Relaxed structures: Fm-3m CdF2(110) on I-42d CuGaS2(101)

3 cells of CdF2(110) on 2 of CuGaS2(101), with [001] along [010]; the film is strained by +2.8% and −1.4% in the plane and −1.1% along its normal. The learned potential PET-MAD placed the film on the substrate, for up to three pairs of terminations. DFT then relaxed up to 6 Å on each side of the interface, with the rest of the substrate held and the rest of the film rigid, and the same atoms of each slab alone.

The interface (30 Cd, 20 Cu, 60 F, 20 Ga and 40 S atoms), relaxed in r2SCAN+rVV10:
170
Lattice="5.3055 0 0 0 11.7306 0 0 0 56" pbc="T T F"
S 3.659 1.563 7.188
S 1.006 7.428 7.188
Cu 5.232 0.267 7.742
Cu 2.58 6.132 7.742
Cu 5.001 2.854 8.394
Cu 2.348 8.719 8.394
S 4.074 4.95 8.694
S 1.421 10.816 8.694
Ga 2.738 0.956 9.145
Ga 0.085 6.821 9.145
S 1.361 2.685 9.851
S 4.013 8.55 9.851
Ga 2.645 4.486 10.44
Ga 5.298 10.351 10.44
S 3.971 0.38 11.025
S 1.318 6.245 11.025
Cu 0.001 2.138 11.602
Cu 2.654 8.004 11.602
S 3.982 3.899 12.201
S 1.329 9.764 12.201
Cu 0 5.665 12.793
Cu 2.653 11.53 12.793
S 1.326 1.565 13.382
S 3.979 7.43 13.382
Ga 2.653 3.332 13.976
Ga 0 9.197 13.976
S 1.324 5.098 14.567
S 3.977 10.964 14.567
Ga 0 0.999 15.159
Ga 2.653 6.865 15.159
S 3.979 2.767 15.752
S 1.326 8.632 15.752
Cu 0 4.532 16.342
Cu 2.653 10.397 16.342
S 1.329 0.433 16.933
S 3.982 6.298 16.933
Cu 2.653 2.199 17.524
Cu 0 8.065 17.524
S 1.326 3.964 18.114
S 3.979 9.83 18.114
Ga 2.653 5.732 18.707
Ga 0 11.597 18.707
S 3.977 1.633 19.299
S 1.324 7.498 19.299
Ga 0 3.399 19.89
Ga 2.653 9.264 19.89
S 3.979 5.166 20.484
S 1.326 11.032 20.484
Cu 2.653 1.066 21.073
Cu 0 6.931 21.073
S 1.329 2.832 21.665
S 3.982 8.698 21.665
Cu 2.653 4.599 22.256
Cu 0 10.464 22.256
S 3.979 0.499 22.846
S 1.326 6.364 22.846
Ga 0 2.266 23.439
Ga 2.653 8.131 23.439
S 3.977 4.032 24.031
S 1.324 9.898 24.031
Ga 0.008 5.79 24.615
Ga 2.659 11.663 24.647
S 4 7.567 25.194
S 1.312 1.68 25.255
Cu 2.685 3.426 25.826
Cu 5.263 9.377 25.776
S 1.319 5.187 26.381
S 3.985 11.129 26.455
Cu 2.67 6.925 26.926
Cu 0.08 1.101 27.126
S 1.444 8.796 27.417
S 3.983 2.861 27.635
Ga 5.256 4.71 28.157
Ga 2.684 10.538 28.261
S 3.91 6.413 28.746
S 1.325 0.51 28.991
Ga 0.013 8.143 28.978
Ga 2.541 2.388 29.357
S 1.392 4.271 29.903
S 4.078 9.813 29.933
F 0.988 7.435 30.393
F 3.647 2.156 30.844
Cd 5.083 3.706 31.748
Cd 0.059 11.476 31.677
F 1.381 9.687 31.781
F 1.005 1.743 31.917
Cd 4.888 7.936 32.006
F 4.12 5.785 32.06
F 4.357 9.843 32.941
F 4.15 0.622 33.355
F 3.772 3.622 33.574
F 1.134 3.931 33.578
F 1.052 7.442 33.597
Cd 2.365 1.841 33.677
Cd 2.54 5.654 33.702
Cd 2.318 9.522 33.743
F 3.603 7.609 33.903
F 1.375 11.544 33.85
F 1.031 1.869 35.524
Cd 5.03 11.613 35.459
F 3.703 1.826 35.609
Cd 5.078 3.737 35.559
F 3.822 5.624 35.579
F 1.14 5.697 35.569
Cd 5.079 7.632 35.592
F 0.99 9.537 35.576
F 3.683 9.753 35.567
Cd 2.407 1.804 37.434
F 1.09 3.76 37.435
F 3.724 3.761 37.433
Cd 2.407 5.714 37.434
F 1.09 7.67 37.435
F 3.724 7.671 37.433
Cd 2.407 9.624 37.434
F 1.09 11.581 37.435
F 3.724 11.581 37.433
F 1.071 1.806 39.314
F 3.742 1.805 39.316
Cd 5.059 3.759 39.316
F 1.071 5.716 39.314
F 3.742 5.715 39.316
Cd 5.059 7.669 39.316
F 1.071 9.626 39.314
F 3.742 9.625 39.316
Cd 5.059 11.58 39.316
Cd 2.407 1.804 41.197
F 1.09 3.76 41.198
F 3.724 3.761 41.196
Cd 2.407 5.714 41.197
F 1.09 7.67 41.198
F 3.724 7.671 41.196
Cd 2.407 9.624 41.197
F 1.09 11.581 41.198
F 3.724 11.581 41.196
F 1.071 1.806 43.077
F 3.742 1.805 43.079
Cd 5.059 3.759 43.079
F 1.071 5.716 43.077
F 3.742 5.715 43.079
Cd 5.059 7.669 43.079
F 1.071 9.626 43.077
F 3.742 9.625 43.079
Cd 5.059 11.58 43.079
Cd 2.406 1.804 44.925
Cd 2.406 5.714 44.925
Cd 2.406 9.624 44.925
F 1.086 3.759 44.961
F 3.727 3.759 44.962
F 1.086 7.67 44.961
F 3.727 7.669 44.962
F 1.086 11.58 44.961
F 3.727 11.579 44.962
F 1.048 1.806 46.785
F 3.765 1.803 46.787
F 1.048 5.717 46.785
F 3.765 5.713 46.787
F 1.048 9.627 46.785
F 3.765 9.623 46.787
Cd 5.06 3.76 46.911
Cd 5.06 7.67 46.911
Cd 5.06 11.58 46.911
Cd 2.403 1.808 48.557
Cd 2.403 5.718 48.557
Cd 2.403 9.628 48.557
F 1.151 3.764 48.739
F 3.655 3.758 48.733
F 1.151 7.675 48.739
F 3.655 7.668 48.733
F 1.151 11.585 48.739
F 3.655 11.578 48.733

The strained slab of Fm-3m CdF2(110) alone (30 Cd and 60 F atoms), relaxed in r2SCAN+rVV10:
90
Lattice="5.3055 0 0 0 11.7306 0 0 0 30.24" pbc="T T F"
F 1.043 1.797 6.655
F 3.841 1.801 6.653
F 1.043 5.709 6.654
F 3.842 5.713 6.655
F 1.042 9.618 6.657
F 3.843 9.623 6.656
Cd 5.096 3.756 6.825
Cd 5.095 7.666 6.822
Cd 5.096 11.575 6.825
Cd 2.442 1.801 8.481
Cd 2.443 5.71 8.48
Cd 2.442 9.621 8.48
F 1.147 3.755 8.59
F 3.737 3.756 8.589
F 1.148 7.665 8.587
F 3.737 7.666 8.586
F 1.148 11.576 8.588
F 3.737 11.577 8.587
F 1.107 1.8 10.415
F 3.776 1.802 10.415
F 1.109 5.709 10.414
F 3.775 5.711 10.415
Cd 5.095 7.666 10.449
F 1.108 9.621 10.415
F 3.775 9.623 10.415
Cd 5.095 11.576 10.45
Cd 5.095 3.756 10.45
Cd 2.441 1.799 12.297
F 1.124 3.755 12.297
F 3.758 3.756 12.295
Cd 2.441 5.709 12.297
F 1.124 7.665 12.297
F 3.758 7.666 12.295
Cd 2.441 9.62 12.297
F 1.124 11.576 12.297
F 3.758 11.576 12.295
F 1.106 1.801 14.177
F 3.777 1.8 14.179
Cd 5.094 3.754 14.178
F 1.106 5.711 14.177
F 3.777 5.71 14.179
Cd 5.094 7.665 14.178
F 1.106 9.621 14.177
F 3.777 9.62 14.179
Cd 5.094 11.575 14.178
Cd 2.441 1.799 16.06
F 1.124 3.755 16.06
F 3.758 3.756 16.058
Cd 2.441 5.709 16.06
F 1.124 7.665 16.06
F 3.758 7.666 16.058
Cd 2.441 9.62 16.06
F 1.124 11.576 16.06
F 3.758 11.576 16.058
F 1.106 1.801 17.94
F 3.777 1.8 17.942
Cd 5.094 3.754 17.941
F 1.106 5.711 17.94
F 3.777 5.71 17.942
Cd 5.094 7.665 17.941
F 1.106 9.621 17.94
F 3.777 9.62 17.942
Cd 5.094 11.575 17.941
Cd 2.441 1.799 19.788
F 1.12 3.755 19.824
F 3.762 3.754 19.825
Cd 2.441 5.709 19.788
F 1.12 7.665 19.824
F 3.762 7.664 19.825
Cd 2.441 9.62 19.788
F 1.12 11.575 19.824
F 3.762 11.575 19.825
F 1.083 1.802 21.648
F 3.8 1.798 21.65
F 1.083 5.712 21.648
F 3.8 5.708 21.65
F 1.083 9.622 21.648
F 3.8 9.619 21.65
Cd 5.095 3.755 21.773
Cd 5.095 7.665 21.773
Cd 5.095 11.575 21.773
Cd 2.438 1.803 23.42
Cd 2.438 5.713 23.42
Cd 2.438 9.623 23.42
F 1.186 3.76 23.602
F 3.689 3.753 23.596
F 1.186 7.67 23.602
F 3.689 7.663 23.596
F 1.186 11.58 23.602
F 3.689 11.573 23.596

The interface (30 Cd, 20 Cu, 60 F, 20 Ga and 40 S atoms), relaxed in r2SCAN+rVV10:
170
Lattice="5.3055 0 0 0 11.7306 0 0 0 56" pbc="T T F"
S 3.98 5.031 7.284
S 1.327 10.896 7.284
S 1.266 2.735 8.271
S 3.919 8.601 8.271
Ga 2.272 0.771 8.41
Ga 4.925 6.636 8.41
Ga 2.645 4.394 8.964
Ga 5.298 10.259 8.964
S 4.054 0.371 9.692
S 1.401 6.236 9.692
Cu 0.099 2.175 10.152
Cu 2.752 8.04 10.152
S 3.967 3.873 10.794
S 1.314 9.738 10.794
Cu 5.272 5.646 11.375
Cu 2.62 11.511 11.375
S 1.327 1.569 11.987
S 3.98 7.435 11.987
Ga 2.653 3.332 12.576
Ga 0 9.197 12.576
S 1.324 5.098 13.168
S 3.977 10.964 13.168
Ga 0 0.999 13.759
Ga 2.653 6.865 13.759
S 3.979 2.767 14.353
S 1.326 8.632 14.353
Cu 0 4.532 14.942
Cu 2.653 10.397 14.942
S 1.329 0.433 15.533
S 3.982 6.298 15.533
Cu 2.653 2.199 16.125
Cu 0 8.065 16.125
S 1.326 3.964 16.714
S 3.979 9.83 16.714
Ga 2.653 5.732 17.308
Ga 0 11.597 17.308
S 3.977 1.633 17.899
S 1.324 7.498 17.899
Ga 0 3.399 18.491
Ga 2.653 9.264 18.491
S 3.979 5.166 19.084
S 1.326 11.032 19.084
Cu 2.653 1.066 19.674
Cu 0 6.931 19.674
S 1.329 2.832 20.265
S 3.982 8.698 20.265
Cu 2.653 4.599 20.857
Cu 0 10.464 20.857
S 3.979 0.499 21.446
S 1.326 6.364 21.446
Ga 0 2.266 22.04
Ga 2.653 8.131 22.04
S 3.977 4.032 22.631
S 1.324 9.898 22.631
Ga 0 5.798 23.223
Ga 2.653 11.664 23.223
S 1.326 1.701 23.816
S 3.979 7.566 23.816
Cu 2.653 3.466 24.406
Cu 0 9.331 24.406
S 1.334 5.246 25.013
S 3.988 11.096 24.985
Cu 5.295 1.136 25.577
Cu 2.698 6.985 25.631
S 4.033 2.941 26.15
S 1.317 8.742 26.166
Ga 2.649 10.49 26.738
Ga 0.022 4.715 26.819
S 1.392 0.592 27.285
S 3.964 6.442 27.466
Ga 2.752 2.337 27.925
Ga 0.036 8.219 27.997
S 3.981 10.026 28.53
S 1.439 4.128 28.565
Cu 5.06 0.274 28.702
Cu 2.542 6.011 29.201
Cu 0.28 2.658 29.632
S 1.208 7.717 29.823
S 3.708 1.635 29.857
Cu 2.473 9.502 30.033
F 3.52 5.668 31.043
F 1.284 10.51 31.421
F 1.043 1.973 31.546
Cd 4.711 7.529 31.623
Cd 4.788 0.038 31.842
Cd 4.723 3.863 31.842
F 3.854 9.66 31.755
F 0.703 5.641 31.913
F 3.994 1.968 32.687
F 3.348 7.635 33.426
F 0.702 7.934 33.482
Cd 2.047 9.733 33.492
Cd 1.987 1.883 33.624
F 3.412 4.251 33.591
F 3.314 11.532 33.631
F 0.785 3.787 33.747
Cd 1.948 5.877 33.674
F 0.714 11.708 33.707
F 3.289 9.662 35.45
F 0.603 1.898 35.539
F 3.285 1.955 35.474
Cd 4.615 3.875 35.489
F 0.579 5.895 35.461
Cd 4.624 7.822 35.46
F 0.639 9.732 35.464
Cd 4.612 11.688 35.498
F 3.28 5.917 35.551
Cd 1.954 1.933 37.358
F 0.637 3.889 37.359
F 3.271 3.89 37.356
Cd 1.954 5.844 37.358
F 0.637 7.8 37.359
F 3.271 7.8 37.356
Cd 1.954 9.754 37.358
F 0.637 11.71 37.359
F 3.271 11.711 37.356
F 0.618 1.935 39.238
F 3.289 1.934 39.24
Cd 4.606 3.889 39.239
F 0.618 5.845 39.238
F 3.289 5.844 39.24
Cd 4.606 7.799 39.239
F 0.618 9.755 39.238
F 3.289 9.755 39.24
Cd 4.606 11.709 39.239
Cd 1.954 1.933 41.121
F 0.637 3.889 41.122
F 3.271 3.89 41.119
Cd 1.954 5.844 41.121
F 0.637 7.8 41.122
F 3.271 7.8 41.119
Cd 1.954 9.754 41.121
F 0.637 11.71 41.122
F 3.271 11.711 41.119
F 0.618 1.935 43.001
F 3.289 1.934 43.003
Cd 4.606 3.889 43.002
F 0.618 5.845 43.001
F 3.289 5.844 43.003
Cd 4.606 7.799 43.002
F 0.618 9.755 43.001
F 3.289 9.755 43.003
Cd 4.606 11.709 43.002
Cd 1.953 1.933 44.849
Cd 1.953 5.843 44.849
Cd 1.953 9.754 44.849
F 0.633 3.889 44.885
F 3.274 3.888 44.886
F 0.633 7.799 44.885
F 3.274 7.798 44.886
F 0.633 11.709 44.885
F 3.274 11.709 44.886
F 0.596 1.936 46.709
F 3.312 1.932 46.711
F 0.596 5.846 46.709
F 3.312 5.843 46.711
F 0.596 9.756 46.709
F 3.312 9.753 46.711
Cd 4.607 3.889 46.834
Cd 4.607 7.799 46.834
Cd 4.607 11.709 46.834
Cd 1.95 1.937 48.481
Cd 1.95 5.847 48.481
Cd 1.95 9.757 48.481
F 0.698 3.894 48.663
F 3.202 3.887 48.657
F 0.698 7.804 48.663
F 3.202 7.797 48.657
F 0.698 11.714 48.663
F 3.202 11.708 48.657
